Relaxed structures from a DFT study of Mn substituting for Co at the Σ11 (113)[1-10] symmetric tilt grain boundary in fluorite CoSi2

They can include metastable forms and reference structures, such as a clean host or a free molecule. Learned potentials proposed many of the starting structures, and made any amorphous part.

A slab (59 Co, 1 Mn and 120 Si atoms, net moment 4.3 μB), relaxed in r2SCAN with the first 26 atoms held:
180
Lattice="9.3966 6.233 0 -5.638 6.233 0 0 0 36.9" pbc="T T F"
Si 1.898 6.158 16.86
Si 3.777 12.391 16.86
Si -1.894 6.297 16.988
Si 5.623 6.297 16.988
Co -0.006 2.196 17.152
Co 1.874 8.429 17.152
Si -3.769 4.502 17.34
Si 3.748 4.502 17.34
Si -0.004 4.662 17.339
Si 1.875 10.895 17.339
Co -3.834 6.801 18.39
Co 3.683 6.801 18.39
Co 0.057 6.857 18.439
Co 7.574 6.857 18.439
Si -1.757 2.994 18.504
Si 1.75 2.966 18.503
Si 0.123 9.226 18.504
Si 3.63 9.199 18.503
Si -3.775 4.689 19.567
Si 3.742 4.689 19.567
Si 0.009 4.753 19.599
Si 1.889 10.986 19.599
Si -1.894 6.41 19.857
Si 5.624 6.41 19.857
Si 0.006 0.122 19.954
Si 1.886 6.355 19.954
Si -0.016 3.315 6.454
Si 7.533 5.6 6.519
Co 0.016 5.538 6.871
Si 1.804 1.85 7.241
Si 7.594 7.978 7.181
Si 3.752 7.705 7.311
Si 0.011 7.766 7.338
Mn 3.687 10.203 7.353
Si 5.647 6.137 7.941
Si 0.056 0.039 8.003
Si -1.818 6.137 7.994
Si 1.877 6.134 7.978
Co -1.915 8.396 8.306
Co 5.636 8.403 8.272
Co 1.911 8.425 8.354
Co -0.006 2.174 8.539
Si -3.682 4.398 8.724
Si 0.008 4.42 8.81
Si 3.729 4.387 8.75
Si 1.796 10.645 8.832
Si -1.916 2.722 9.62
Si -0.023 8.953 9.564
Si 1.887 2.741 9.65
Si 3.794 8.908 9.651
Co 5.595 5.016 9.905
Co 3.769 11.19 9.889
Co -1.912 5.012 9.953
Co 1.907 5.023 9.966
Si 5.639 7.282 10.349
Si -1.893 7.283 10.358
Si 1.875 7.284 10.366
Si -0.003 0.994 10.453
Si -0.007 5.588 11.132
Si 7.51 5.567 11.124
Si -3.782 5.56 11.166
Si 3.762 5.569 11.18
Co 1.89 1.58 11.626
Co -0.008 7.843 11.571
Co 3.76 7.821 11.61
Co 7.49 7.81 11.609
Si -1.894 3.864 11.972
Si 1.889 3.871 11.976
Si 5.62 3.888 11.952
Si 3.764 10.11 11.957
Si -0.012 2.159 12.8
Si -1.872 8.392 12.819
Si 1.87 8.393 12.794
Si 5.63 8.385 12.825
Co -0.005 4.468 13.116
Co 1.875 10.701 13.112
Co -3.766 4.446 13.172
Co 3.756 4.448 13.18
Si -3.763 6.708 13.625
Si 0.003 6.725 13.593
Si 3.747 6.715 13.614
Si 7.515 6.717 13.623
Si -1.877 5.025 14.344
Si 1.866 5.03 14.342
Si 5.643 5.026 14.342
Si 3.744 11.259 14.341
Co -0.004 1.045 14.877
Co -1.874 7.26 14.883
Co 1.871 7.281 14.876
Co 5.633 7.261 14.887
Si 3.762 3.31 15.136
Si -0.011 3.355 15.063
Si 5.639 9.546 15.133
Si 1.871 9.588 15.058
Si 1.949 1.595 16.056
Si 3.822 7.829 16.058
Si 7.434 7.85 16.075
Si -0.081 7.85 16.075
Co -1.857 3.93 16.398
Co 1.846 3.879 16.382
Co 5.661 3.93 16.399
Co 3.724 10.113 16.382
Co 1.869 4.016 20.518
Co -1.876 4.079 20.499
Co 5.641 4.078 20.499
Co 3.748 10.249 20.518
Si 1.879 1.738 20.759
Si -0.006 8 20.758
Si 3.758 7.97 20.758
Si 7.511 8 20.758
Si -0.013 3.453 21.745
Si 3.764 3.459 21.744
Si 1.866 9.687 21.746
Si 5.643 9.692 21.744
Co -0.004 1.18 21.95
Co -1.882 7.415 21.931
Co 1.876 7.413 21.95
Co 5.636 7.415 21.93
Si -1.888 5.171 22.521
Si 1.877 5.164 22.509
Si 5.63 5.171 22.52
Si 3.756 11.396 22.509
Si -3.758 6.849 23.203
Si 3.76 6.848 23.203
Si -0.007 6.861 23.22
Si 7.511 6.862 23.221
Co -3.765 4.593 23.724
Co -0.001 4.601 23.704
Co 3.752 4.593 23.724
Co 1.878 10.835 23.704
Si -0.01 2.302 24.013
Si -1.891 8.521 24.03
Si 1.869 8.535 24.013
Si 5.626 8.521 24.03
Si -1.874 4.028 24.89
Si 1.869 4.009 24.887
Si 5.643 4.027 24.89
Si 3.748 10.242 24.887
Co 1.843 1.705 25.224
Co 3.723 7.938 25.224
Co 0.012 7.976 25.238
Co 7.529 7.976 25.238
Si -3.77 5.705 25.711
Si 0.032 5.728 25.675
Si 3.747 5.705 25.711
Si 7.55 5.729 25.675
Si -1.886 7.408 26.418
Si 5.631 7.408 26.418
Si -0.024 1.167 26.505
Si 1.855 7.4 26.505
Co 1.841 5.126 26.947
Co -1.815 5.177 26.904
Co 5.702 5.177 26.904
Co 3.721 11.359 26.947
Si 1.808 2.824 27.176
Si -1.876 2.875 27.232
Si 0.003 9.108 27.232
Si 3.687 9.057 27.175
Si -3.681 4.613 28.012
Si 3.836 4.613 28.012
Si -0.068 4.551 28.167
Si 1.811 10.784 28.167
Co -1.945 8.599 28.337
Co 5.573 8.599 28.337
Co -0.043 2.299 28.575
Co 1.836 8.532 28.575
Si 0.01 0.061 28.933
Si -1.862 6.331 28.938
Si 1.889 6.294 28.933
Si 5.655 6.331 28.938
Co 1.912 3.967 29.23
Co 3.791 10.201 29.23
Si 1.911 1.695 29.65
Si -0.124 8.047 29.569
Si 7.393 8.047 29.569
Si 3.79 7.928 29.65
Co -3.762 5.688 29.964
Co 3.755 5.688 29.964
Si 3.922 3.505 30.415
Si 5.802 9.738 30.415

A slab (60 Co and 120 Si atoms, net moment 2 μB), relaxed in r2SCAN with the first 26 atoms held:
180
Lattice="9.3966 6.233 0 -5.638 6.233 0 0 0 36.9" pbc="T T F"
Si 1.898 6.158 16.86
Si 3.777 12.391 16.86
Si -1.894 6.297 16.988
Si 5.623 6.297 16.988
Co -0.006 2.196 17.152
Co 1.874 8.429 17.152
Si -3.769 4.502 17.34
Si 3.748 4.502 17.34
Si -0.004 4.662 17.339
Si 1.875 10.895 17.339
Co -3.834 6.801 18.39
Co 3.683 6.801 18.39
Co 0.057 6.857 18.439
Co 7.574 6.857 18.439
Si -1.757 2.994 18.504
Si 1.75 2.966 18.503
Si 0.123 9.226 18.504
Si 3.63 9.199 18.503
Si -3.775 4.689 19.567
Si 3.742 4.689 19.567
Si 0.009 4.753 19.599
Si 1.889 10.986 19.599
Si -1.894 6.41 19.857
Si 5.624 6.41 19.857
Si 0.006 0.122 19.954
Si 1.886 6.355 19.954
Si 0.02 3.272 6.458
Si 7.613 5.487 6.559
Co 0.022 5.512 6.866
Si 1.821 1.787 7.25
Si 7.632 7.916 7.185
Si 0.014 7.747 7.332
Si 3.758 7.833 7.286
Co 3.623 10.249 7.604
Si 5.672 6.1 7.934
Si 1.887 6.118 7.969
Si -5.525 6.235 8.021
Si -1.811 6.151 7.977
Co 5.649 8.371 8.244
Co -1.897 8.404 8.309
Co 1.914 8.397 8.344
Co 0.006 2.148 8.554
Si -3.732 4.36 8.715
Si 3.747 4.413 8.696
Si 0.009 4.399 8.802
Si 1.814 10.611 8.88
Si -1.91 2.714 9.606
Si 1.903 2.738 9.642
Si 3.804 8.913 9.636
Si -0.021 8.951 9.562
Co -1.936 5.005 9.914
Co 5.606 5.009 9.923
Co 1.908 5.015 9.962
Co 3.779 11.191 9.953
Si 5.642 7.274 10.339
Si -1.895 7.278 10.352
Si 1.877 7.275 10.36
Si 0 0.989 10.473
Si -0.016 5.579 11.113
Si 7.508 5.574 11.146
Si -3.771 5.566 11.184
Si 3.761 5.566 11.17
Co 1.896 1.585 11.633
Co -0.007 7.832 11.566
Co 3.761 7.819 11.601
Co 7.486 7.819 11.61
Si -1.898 3.872 11.959
Si 1.892 3.87 11.975
Si 5.622 3.879 11.959
Si 3.767 10.102 11.983
Si -0.013 2.162 12.8
Si -1.866 8.393 12.819
Si 1.87 8.39 12.79
Si 5.628 8.387 12.824
Co -0.008 4.471 13.104
Co 1.874 10.696 13.123
Co -3.76 4.447 13.181
Co 3.759 4.451 13.178
Si -3.761 6.71 13.628
Si 0.004 6.724 13.592
Si 3.747 6.714 13.611
Si 7.514 6.717 13.622
Si -1.873 5.026 14.346
Si 1.864 5.029 14.337
Si 5.643 5.026 14.345
Si 3.746 11.259 14.346
Co -0.005 1.046 14.876
Co -1.872 7.262 14.882
Co 1.872 7.279 14.875
Co 5.631 7.261 14.885
Si 3.763 3.312 15.134
Si -0.012 3.358 15.059
Si 5.64 9.544 15.137
Si 1.871 9.584 15.063
Si 1.949 1.595 16.057
Si -0.08 7.85 16.076
Si 3.822 7.828 16.059
Si 7.435 7.85 16.074
Co -1.855 3.93 16.399
Co 1.845 3.88 16.379
Co 5.66 3.929 16.4
Co 3.725 10.112 16.385
Co 1.869 4.016 20.518
Co -1.876 4.078 20.499
Co 5.641 4.078 20.499
Co 3.748 10.249 20.518
Si 1.879 1.738 20.759
Si -0.006 8 20.758
Si 3.758 7.971 20.759
Si 7.511 8 20.758
Si -0.013 3.453 21.745
Si 3.764 3.459 21.744
Si 1.866 9.686 21.745
Si 5.643 9.692 21.744
Co -0.004 1.18 21.95
Co -1.881 7.415 21.931
Co 1.876 7.413 21.95
Co 5.636 7.415 21.93
Si -1.887 5.171 22.521
Si 1.877 5.164 22.509
Si 5.63 5.171 22.52
Si 3.756 11.397 22.509
Si -3.758 6.848 23.203
Si 3.76 6.848 23.203
Si -0.006 6.861 23.22
Si 7.511 6.861 23.22
Co -3.765 4.593 23.724
Co -0.001 4.601 23.704
Co 3.753 4.593 23.724
Co 1.878 10.835 23.704
Si -0.01 2.302 24.013
Si -1.891 8.521 24.03
Si 1.87 8.535 24.013
Si 5.626 8.521 24.03
Si -1.874 4.027 24.89
Si 1.869 4.009 24.887
Si 5.643 4.027 24.89
Si 3.748 10.242 24.887
Co 1.843 1.704 25.224
Co 3.723 7.938 25.224
Co 0.012 7.976 25.238
Co 7.529 7.976 25.238
Si -3.77 5.705 25.711
Si 0.033 5.728 25.675
Si 3.747 5.705 25.711
Si 7.55 5.728 25.675
Si -1.886 7.407 26.418
Si 5.631 7.407 26.418
Si -0.024 1.167 26.505
Si 1.856 7.4 26.505
Co 1.842 5.125 26.946
Co -1.815 5.177 26.904
Co 5.702 5.177 26.904
Co 3.721 11.358 26.947
Si 1.808 2.824 27.175
Si -1.876 2.875 27.232
Si 0.004 9.108 27.232
Si 3.688 9.057 27.175
Si -3.681 4.612 28.012
Si 3.836 4.612 28.012
Si -0.068 4.551 28.167
Si 1.812 10.784 28.167
Co -1.944 8.599 28.337
Co 5.573 8.599 28.337
Co -0.043 2.299 28.575
Co 1.837 8.532 28.575
Si 0.01 0.06 28.933
Si -1.862 6.331 28.938
Si 1.89 6.293 28.933
Si 5.656 6.331 28.938
Co 1.913 3.967 29.229
Co 3.792 10.2 29.23
Si 1.911 1.694 29.65
Si 3.791 7.928 29.65
Si -0.124 8.047 29.569
Si 7.393 8.046 29.569
Co -3.761 5.687 29.964
Co 3.756 5.687 29.964
Si 3.923 3.505 30.415
Si 5.802 9.738 30.415

A slab (59 Co, 1 Mn and 120 Si atoms, net moment 4 μB), relaxed in r2SCAN with the first 26 atoms held:
180
Lattice="9.3966 6.233 0 -5.638 6.233 0 0 0 36.9" pbc="T T F"
Si 1.898 6.158 16.86
Si 3.777 12.391 16.86
Si -1.894 6.297 16.988
Si 5.623 6.297 16.988
Co -0.006 2.196 17.152
Co 1.874 8.429 17.152
Si -3.769 4.502 17.34
Si 3.748 4.502 17.34
Si -0.004 4.662 17.339
Si 1.875 10.895 17.339
Co -3.834 6.801 18.39
Co 3.683 6.801 18.39
Co 0.057 6.857 18.439
Co 7.574 6.857 18.439
Si -1.757 2.994 18.504
Si 1.75 2.966 18.503
Si 0.123 9.226 18.504
Si 3.63 9.199 18.503
Si -3.775 4.689 19.567
Si 3.742 4.689 19.567
Si 0.009 4.753 19.599
Si 1.889 10.986 19.599
Si -1.894 6.41 19.857
Si 5.624 6.41 19.857
Si 0.006 0.122 19.954
Si 1.886 6.355 19.954
Si -0.106 3.641 6.519
Mn 7.317 5.994 6.532
Si 1.782 9.703 6.469
Co -0.163 5.981 6.863
Si 1.562 1.971 7.236
Si -1.801 2.092 7.204
Si 0.076 8.226 7.216
Si 3.449 8.114 7.267
Si 5.352 6.01 7.939
Si -0.052 0.365 7.953
Si -2.091 5.999 7.965
Si 1.819 6.509 7.959
Co -2.014 8.257 8.213
Co 5.511 8.267 8.217
Si 3.76 4.345 8.647
Si 1.931 11.026 8.621
Co -0.152 2.632 8.745
Si -3.742 4.351 8.65
Si 0.068 4.826 8.694
Co 1.739 8.823 8.734
Si -2.164 2.642 9.648
Si 1.934 2.78 9.615
Si -0.281 8.879 9.632
Si 3.819 9.031 9.601
Co 3.837 11.365 9.805
Co 5.705 4.87 9.938
Co 1.971 5.106 9.852
Co -1.815 4.857 9.968
Si -1.923 7.175 10.332
Si 5.592 7.176 10.323
Si -0.016 1.1 10.437
Si 1.862 7.322 10.434
Si -3.726 5.564 11.139
Si 0.043 5.574 11.148
Si 7.559 5.57 11.121
Si 3.808 5.565 11.153
Co 1.903 1.609 11.588
Co -0.069 7.792 11.623
Co 7.443 7.782 11.627
Co 3.782 7.851 11.576
Si 1.91 3.917 11.924
Si 3.786 10.158 11.908
Si -1.898 3.834 12.02
Si 5.621 3.843 11.998
Si -0.019 2.144 12.799
Si -1.9 8.406 12.844
Si 1.862 8.381 12.797
Si 5.614 8.405 12.841
Co 0.013 4.446 13.111
Co 1.894 10.686 13.097
Co -3.769 4.472 13.162
Co 3.757 4.472 13.168
Si -3.766 6.728 13.608
Si -0.002 6.7 13.627
Si 3.752 6.731 13.601
Si 7.515 6.699 13.631
Si -1.874 5.025 14.346
Si 1.873 5.027 14.342
Si 5.649 5.025 14.343
Si 3.748 11.259 14.341
Co -0.008 1.044 14.874
Co -1.88 7.263 14.886
Co 1.872 7.279 14.872
Co 5.635 7.264 14.885
Si 3.761 3.321 15.132
Si -0.007 3.352 15.064
Si 1.873 9.589 15.057
Si 5.637 9.555 15.13
Si 1.946 1.595 16.059
Si 3.825 7.828 16.06
Si -0.082 7.852 16.08
Si 7.434 7.85 16.081
Co -1.857 3.93 16.395
Co 1.846 3.879 16.383
Co 5.662 3.931 16.394
Co 3.725 10.112 16.382
Co 1.869 4.015 20.517
Co -1.876 4.079 20.498
Co 5.641 4.079 20.498
Co 3.748 10.248 20.517
Si 1.878 1.738 20.76
Si -0.006 8 20.758
Si 3.758 7.971 20.759
Si 7.512 8 20.758
Si -0.013 3.453 21.745
Si 3.764 3.459 21.744
Si 1.866 9.686 21.745
Si 5.644 9.692 21.744
Co -1.882 7.415 21.93
Co 1.875 7.413 21.95
Co 5.636 7.415 21.93
Co -0.004 1.18 21.95
Si -1.888 5.171 22.52
Si 1.877 5.164 22.509
Si 5.629 5.171 22.52
Si 3.756 11.397 22.509
Si -3.758 6.848 23.203
Si 3.76 6.849 23.203
Si -0.007 6.861 23.22
Si 7.51 6.861 23.221
Co -3.765 4.593 23.724
Co -0.002 4.601 23.704
Co 3.752 4.593 23.724
Co 1.878 10.834 23.704
Si -0.01 2.301 24.013
Si -1.892 8.521 24.029
Si 1.869 8.535 24.013
Si 5.626 8.521 24.029
Si -1.875 4.027 24.889
Si 1.868 4.009 24.887
Si 5.643 4.027 24.89
Si 3.748 10.242 24.886
Co 1.843 1.704 25.224
Co 3.723 7.937 25.224
Co 0.011 7.976 25.238
Co 7.529 7.976 25.238
Si -3.77 5.705 25.711
Si 0.032 5.728 25.675
Si 3.747 5.705 25.711
Si 7.549 5.728 25.675
Si -1.886 7.407 26.418
Si 5.631 7.408 26.418
Si -0.024 1.167 26.505
Si 1.855 7.4 26.504
Co 1.841 5.125 26.946
Co -1.815 5.177 26.903
Co 5.702 5.177 26.904
Co 3.721 11.358 26.946
Si 1.808 2.824 27.175
Si -1.876 2.875 27.232
Si 0.003 9.108 27.232
Si 3.687 9.057 27.175
Si -3.681 4.613 28.012
Si 3.836 4.612 28.012
Si -0.068 4.551 28.166
Si 1.812 10.784 28.166
Co -1.945 8.599 28.337
Co 5.573 8.6 28.337
Co -0.043 2.299 28.575
Co 1.836 8.532 28.574
Si 0.01 0.06 28.933
Si -1.862 6.331 28.937
Si 1.888 6.294 28.933
Si 5.655 6.332 28.938
Co 1.912 3.967 29.229
Co 3.792 10.2 29.229
Si 1.911 1.694 29.65
Si 3.789 7.928 29.649
Si -0.124 8.046 29.568
Si 7.393 8.048 29.57
Co -3.761 5.688 29.965
Co 3.755 5.688 29.962
Si 3.923 3.506 30.414
Si 5.801 9.738 30.415

A slab (59 Co, 1 Mn and 120 Si atoms, net moment 3.6 μB), relaxed in r2SCAN with the first 26 atoms held:
180
Lattice="9.3966 6.233 0 -5.638 6.233 0 0 0 36.9" pbc="T T F"
Si 1.898 6.158 16.86
Si 3.777 12.391 16.86
Si -1.894 6.297 16.988
Si 5.623 6.297 16.988
Co -0.006 2.196 17.152
Co 1.874 8.429 17.152
Si -3.769 4.502 17.34
Si 3.748 4.502 17.34
Si -0.004 4.662 17.339
Si 1.875 10.895 17.339
Co -3.834 6.801 18.39
Co 3.683 6.801 18.39
Co 0.057 6.857 18.439
Co 7.574 6.857 18.439
Si -1.757 2.994 18.504
Si 1.75 2.966 18.503
Si 0.123 9.226 18.504
Si 3.63 9.199 18.503
Si -3.775 4.689 19.567
Si 3.742 4.689 19.567
Si 0.009 4.753 19.599
Si 1.889 10.986 19.599
Si -1.894 6.41 19.857
Si 5.624 6.41 19.857
Si 0.006 0.122 19.954
Si 1.886 6.355 19.954
Si 2.101 9.644 6.397
Si 0.579 7.843 6.548
Si 0.029 3.396 6.632
Co -0.072 5.709 6.853
Co 7.735 5.673 6.911
Si 1.769 1.713 7.197
Si 3.743 8.037 7.271
Si 7.775 7.994 7.351
Si -2.022 5.932 7.925
Si 1.945 6.126 7.89
Mn -1.493 8.291 7.863
Si 5.869 6.167 7.987
Si 0.145 0.125 8.053
Co 5.684 8.386 8.301
Si 3.814 4.476 8.518
Co 1.835 8.386 8.457
Co 0.23 2.406 8.848
Si -3.721 4.391 8.756
Si -0.049 4.641 8.783
Si 1.923 10.648 8.759
Si 2.353 2.686 9.428
Si 3.775 8.946 9.595
Si -1.91 2.752 9.66
Si 0.049 8.984 9.672
Co 1.907 4.885 9.897
Co 5.612 5.016 9.897
Co 3.804 11.219 9.914
Co -1.887 5.023 10.041
Si -1.816 7.249 10.38
Si 1.884 7.206 10.382
Si 5.638 7.28 10.354
Si -0.051 0.927 10.504
Si 3.764 5.549 11.14
Si 7.507 5.543 11.114
Si -3.767 5.576 11.193
Si 0.048 5.57 11.172
Co 1.875 1.668 11.487
Co 0.006 7.818 11.624
Co 3.764 7.804 11.585
Co 7.481 7.799 11.629
Si -1.894 3.857 12.015
Si 1.9 3.904 11.987
Si 5.632 3.882 11.962
Si 3.768 10.095 11.951
Si 0 2.165 12.805
Si -1.883 8.397 12.805
Si 1.891 8.39 12.798
Si 5.616 8.397 12.83
Co 0.005 4.46 13.14
Co 1.885 10.7 13.115
Co -3.774 4.465 13.178
Co 3.767 4.455 13.171
Si -3.765 6.741 13.563
Si 0.007 6.713 13.626
Si 3.756 6.714 13.607
Si 7.518 6.712 13.635
Si 1.88 5.028 14.349
Si -1.878 5.027 14.354
Si 5.65 5.026 14.35
Si 3.746 11.262 14.351
Co 0.014 1.048 14.865
Co -1.894 7.269 14.861
Co 1.88 7.279 14.877
Co 5.636 7.264 14.887
Si 3.765 3.318 15.131
Si -0.008 3.353 15.075
Si 1.87 9.588 15.061
Si 5.638 9.55 15.136
Si 1.948 1.593 16.063
Si -0.085 7.849 16.066
Si 3.827 7.828 16.061
Si 7.44 7.852 16.069
Co -1.858 3.93 16.401
Co 1.848 3.878 16.384
Co 5.66 3.926 16.399
Co 3.724 10.111 16.385
Co 1.868 4.015 20.517
Co -1.877 4.078 20.499
Co 5.641 4.079 20.498
Co 3.749 10.249 20.518
Si 1.878 1.737 20.759
Si -0.006 8 20.757
Si 3.758 7.971 20.758
Si 7.511 7.999 20.757
Si -0.013 3.453 21.745
Si 3.764 3.459 21.744
Si 1.866 9.687 21.745
Si 5.643 9.692 21.745
Co -0.004 1.18 21.95
Co -1.881 7.415 21.93
Co 1.876 7.413 21.95
Co 5.636 7.415 21.93
Si -1.888 5.171 22.52
Si 1.877 5.164 22.509
Si 5.63 5.171 22.52
Si 3.756 11.397 22.509
Si -3.758 6.849 23.203
Si 3.76 6.849 23.203
Si -0.006 6.862 23.221
Si 7.51 6.862 23.221
Co -3.765 4.594 23.724
Co -0.001 4.602 23.704
Co 3.752 4.593 23.724
Co 1.878 10.835 23.704
Si -0.01 2.302 24.013
Si -1.891 8.521 24.029
Si 1.869 8.535 24.013
Si 5.626 8.521 24.03
Si -1.874 4.028 24.89
Si 1.869 4.009 24.886
Si 5.643 4.028 24.89
Si 3.748 10.243 24.887
Co 1.843 1.704 25.224
Co 3.723 7.938 25.224
Co 0.012 7.976 25.238
Co 7.529 7.976 25.238
Si -3.77 5.705 25.711
Si 0.032 5.729 25.675
Si 3.747 5.706 25.711
Si 7.55 5.729 25.675
Si -1.886 7.408 26.418
Si 5.631 7.408 26.418
Si -0.024 1.167 26.505
Si 1.855 7.4 26.505
Co 1.842 5.126 26.946
Co -1.815 5.177 26.904
Co 5.702 5.177 26.904
Co 3.721 11.359 26.947
Si 1.808 2.824 27.175
Si -1.876 2.876 27.232
Si 0.004 9.109 27.232
Si 3.687 9.058 27.176
Si -3.681 4.613 28.012
Si 3.836 4.613 28.012
Si -0.068 4.551 28.167
Si 1.811 10.784 28.167
Co -1.944 8.6 28.337
Co 5.573 8.6 28.337
Co -0.043 2.299 28.575
Co 1.836 8.532 28.575
Si 0.01 0.061 28.933
Si -1.862 6.332 28.938
Si 1.89 6.294 28.932
Si 5.655 6.331 28.938
Co 1.912 3.968 29.229
Co 3.792 10.201 29.23
Si 1.911 1.695 29.65
Si 3.79 7.928 29.65
Si -0.124 8.047 29.569
Si 7.393 8.047 29.569
Co -3.762 5.688 29.964
Co 3.756 5.688 29.964
Si 3.922 3.505 30.415
Si 5.802 9.739 30.415

A slab (59 Co, 1 Mn and 120 Si atoms, net moment 4 μB), relaxed in r2SCAN with the first 26 atoms held:
180
Lattice="9.3966 6.233 0 -5.638 6.233 0 0 0 36.9" pbc="T T F"
Si 1.898 6.158 16.86
Si 3.777 12.391 16.86
Si -1.894 6.297 16.988
Si 5.623 6.297 16.988
Co -0.006 2.196 17.152
Co 1.874 8.429 17.152
Si -3.769 4.502 17.34
Si 3.748 4.502 17.34
Si -0.004 4.662 17.339
Si 1.875 10.895 17.339
Co -3.834 6.801 18.39
Co 3.683 6.801 18.39
Co 0.057 6.857 18.439
Co 7.574 6.857 18.439
Si -1.757 2.994 18.504
Si 1.75 2.966 18.503
Si 0.123 9.226 18.504
Si 3.63 9.199 18.503
Si -3.775 4.689 19.567
Si 3.742 4.689 19.567
Si 0.009 4.753 19.599
Si 1.889 10.986 19.599
Si -1.894 6.41 19.857
Si 5.624 6.41 19.857
Si 0.006 0.122 19.954
Si 1.886 6.355 19.954
Si -0.447 3.452 6.411
Si 1.8 9.541 6.486
Co 7.515 5.568 6.844
Co 0.017 5.573 6.881
Si 0.069 7.885 7.229
Si 7.56 7.867 7.197
Si 1.863 1.355 7.283
Si 3.663 8.039 7.252
Mn 1.876 3.824 7.373
Si 1.943 6.27 7.857
Si -1.846 6.124 7.964
Si 5.702 6.155 7.979
Si 3.709 12.428 7.971
Co -1.928 8.414 8.287
Co 5.617 8.402 8.287
Co 0.065 2.248 8.407
Co 1.873 8.433 8.574
Si 3.853 4.429 8.695
Si -3.762 4.386 8.777
Si -0.091 4.482 8.835
Si 1.888 10.672 8.786
Si -1.895 2.718 9.567
Si -0.056 8.954 9.604
Si 3.787 8.978 9.632
Si 1.899 2.68 9.686
Co 1.909 4.967 9.849
Co 5.613 5.019 9.938
Co 3.788 11.265 9.933
Co -1.935 5.017 9.963
Si 5.634 7.293 10.347
Si -0.005 1.053 10.389
Si 1.878 7.217 10.438
Si -1.885 7.28 10.356
Si 0.006 5.57 11.125
Si 7.511 5.582 11.126
Si -3.773 5.575 11.199
Si 3.743 5.564 11.154
Co 1.886 1.591 11.629
Co -0.022 7.811 11.603
Co 3.771 7.817 11.614
Co 7.505 7.832 11.581
Si 1.887 3.891 11.945
Si -1.9 3.877 11.973
Si 5.628 3.869 11.962
Si 3.769 10.112 11.962
Si -0.012 2.161 12.799
Si -1.88 8.387 12.829
Si 1.871 8.392 12.793
Si 5.642 8.39 12.82
Co 0.002 4.471 13.112
Co 1.878 10.7 13.113
Co -3.768 4.443 13.19
Co 3.752 4.45 13.162
Si -3.769 6.712 13.625
Si -0.001 6.719 13.623
Si 3.754 6.712 13.618
Si 7.52 6.721 13.6
Si -1.874 5.025 14.343
Si 1.869 5.028 14.341
Si 5.641 5.022 14.339
Si 3.742 11.262 14.343
Co -0.009 1.049 14.879
Co -1.882 7.263 14.889
Co 1.876 7.28 14.874
Co 5.641 7.257 14.881
Si 3.76 3.317 15.129
Si -0.008 3.358 15.059
Si 5.641 9.54 15.14
Si 1.868 9.59 15.06
Si 1.945 1.596 16.061
Si 3.827 7.827 16.055
Si 7.434 7.85 16.077
Si -0.082 7.851 16.076
Co -1.856 3.93 16.399
Co 1.845 3.88 16.381
Co 5.66 3.93 16.396
Co 3.724 10.112 16.383
Co 1.869 4.016 20.518
Co -1.877 4.078 20.498
Co 5.641 4.078 20.5
Co 3.748 10.25 20.517
Si 1.877 1.738 20.764
Si -0.005 7.999 20.758
Si 3.76 7.971 20.758
Si 7.512 7.999 20.759
Si -0.013 3.453 21.746
Si 3.763 3.46 21.745
Si 1.868 9.688 21.747
Si 5.643 9.691 21.742
Co -1.881 7.416 21.931
Co 1.878 7.413 21.946
Co 5.636 7.414 21.931
Co -0.005 1.179 21.952
Si -1.888 5.171 22.519
Si 1.879 5.162 22.513
Si 5.631 5.171 22.522
Si 3.753 11.396 22.51
Si 3.761 6.847 23.204
Si -3.758 6.854 23.214
Si -0.004 6.856 23.212
Si 7.509 6.859 23.22
Co -3.768 4.593 23.718
Co 0.001 4.597 23.702
Co 3.755 4.596 23.728
Co 1.875 10.835 23.71
Si -0.011 2.299 24.017
Si -1.893 8.526 24.029
Si 1.878 8.536 24.005
Si 5.628 8.52 24.028
Si -1.875 4.011 24.873
Si 1.87 4.006 24.896
Si 5.64 4.032 24.899
Si 3.748 10.244 24.886
Co 1.839 1.721 25.239
Co 3.728 7.937 25.222
Co 0.023 7.978 25.221
Co 7.526 7.964 25.242
Si -3.779 5.711 25.701
Si 0.025 5.726 25.675
Si 3.752 5.698 25.726
Si 7.535 5.721 25.691
Si -1.884 7.372 26.37
Si 5.628 7.408 26.43
Si -0.017 1.17 26.506
Si 1.862 7.411 26.499
Co -1.828 5.147 26.869
Co 1.844 5.141 26.941
Co 5.678 5.173 26.936
Co 3.721 11.359 26.945
Si -1.872 2.87 27.234
Si 0.043 9.112 27.217
Si 3.697 9.063 27.169
Si 1.805 2.852 27.259
Si -3.678 4.648 28.019
Si -0.021 4.528 28.138
Si 3.772 4.563 28.076
Si 1.81 10.784 28.174
Co -1.88 8.547 28.25
Co 5.572 8.631 28.34
Co -0.055 2.276 28.58
Co 1.874 8.534 28.578
Si 0.04 0.058 28.929
Si -1.825 6.307 28.913
Si 1.964 6.282 28.867
Si 5.64 6.37 28.906
Co 3.789 10.209 29.232
Si 1.985 1.792 29.608
Si -0.108 8.093 29.561
Si 7.389 8.059 29.578
Si 3.789 7.931 29.686
Co -3.73 5.728 29.963
Co 3.786 5.678 30.02
Si 3.727 3.406 30.363
Si 5.818 9.773 30.393
